Relaxed crystal structures

SrZnAsH (P3m1), relaxed in HSE06:
{"group": "P3m1", "cell": {"a": 4.227, "c": 4.838}, "sites": [["Sr", "1a", 0, 0, 0], ["Zn", "1b", "1/3", "2/3", 0.4495], ["As", "1c", "2/3", "1/3", 0.5617], ["H", "1b", "1/3", "2/3", 0.0907]]}

SrCdAsH (P3m1), relaxed in HSE06:
{"group": "P3m1", "cell": {"a": 4.42, "c": 5.098}, "sites": [["Sr", "1a", 0, 0, 0], ["Cd", "1b", "1/3", "2/3", 0.4712], ["As", "1c", "2/3", "1/3", 0.6178], ["H", "1b", "1/3", "2/3", 0.0977]]}

KGaSbH (P3m1), relaxed in HSE06:
{"group": "P3m1", "cell": {"a": 4.356, "c": 6.088}, "sites": [["K", "1a", 0, 0, 0], ["Ga", "1b", "1/3", "2/3", 0.413], ["Sb", "1c", "2/3", "1/3", 0.5639], ["H", "1b", "1/3", "2/3", 0.1438]]}

RbGaSbH (P3m1), relaxed in HSE06:
{"group": "P3m1", "cell": {"a": 4.396, "c": 6.366}, "sites": [["Rb", "1a", 0, 0, 0], ["Ga", "1b", "1/3", "2/3", 0.4202], ["Sb", "1c", "2/3", "1/3", 0.561], ["H", "1b", "1/3", "2/3", 0.1631]]}

KSnGeH (P3m1), relaxed in HSE06:
{"group": "P3m1", "cell": {"a": 4.37, "c": 6.194}, "sites": [["K", "1a", 0, 0, 0], ["Ge", "1b", "1/3", "2/3", 0.393], ["Sn", "1c", "2/3", "1/3", 0.5528], ["H", "1b", "1/3", "2/3", 0.1324]]}

RbGeSiH (P3m1), relaxed in r2SCAN:
{"group": "P3m1", "cell": {"a": 4.019, "c": 6.297}, "sites": [["Rb", "1a", 0, 0, 0], ["Si", "1b", "1/3", "2/3", 0.4442], ["Ge", "1c", "2/3", "1/3", 0.5708], ["H", "1b", "1/3", "2/3", 0.1995]]}

CsSnSiH (P3m1), relaxed in HSE06:
{"group": "P3m1", "cell": {"a": 4.358, "c": 6.806}, "sites": [["Cs", "1a", 0, 0, 0], ["Si", "1b", "1/3", "2/3", 0.411], ["Sn", "1c", "2/3", "1/3", 0.5457], ["H", "1b", "1/3", "2/3", 0.1849]]}

KSnGeH (R3m), relaxed in r2SCAN:
{"group": "R3m", "cell": {"a": 4.34, "c": 19.118}, "sites": [["K", "3a", 0, 0, 0], ["Ge", "3a", 0, 0, 0.8063], ["Sn", "3a", 0, 0, 0.1931], ["H", "3a", 0, 0, 0.7221]]}

RbSnSiH (P3m1), relaxed in HSE06:
{"group": "P3m1", "cell": {"a": 4.32, "c": 6.456}, "sites": [["Rb", "1a", 0, 0, 0], ["Si", "1b", "1/3", "2/3", 0.4056], ["Sn", "1c", "2/3", "1/3", 0.5506], ["H", "1b", "1/3", "2/3", 0.1669]]}

KGaSbH (P63mc), relaxed in HSE06:
{"group": "P6_3mc", "cell": {"a": 4.345, "c": 12.312}, "sites": [["K", "2b", "1/3", "2/3", 0], ["Ga", "2b", "1/3", "2/3", 0.7037], ["Sb", "2a", 0, 0, 0.2798], ["H", "2b", "1/3", "2/3", 0.5708]]}

KGaSbH (Pmn21), relaxed in HSE06:
{"group": "Pmn2_1", "cell": {"a": 4.308, "b": 6.767, "c": 7.096}, "sites": [["K", "2a", 0, 0.6079, 0.208], ["Ga", "2a", 0, 0.0829, 0.0128], ["Sb", "2a", 0, 0.1135, 0.3912], ["H", "2a", 0, 0.3113, 0.9342]]}
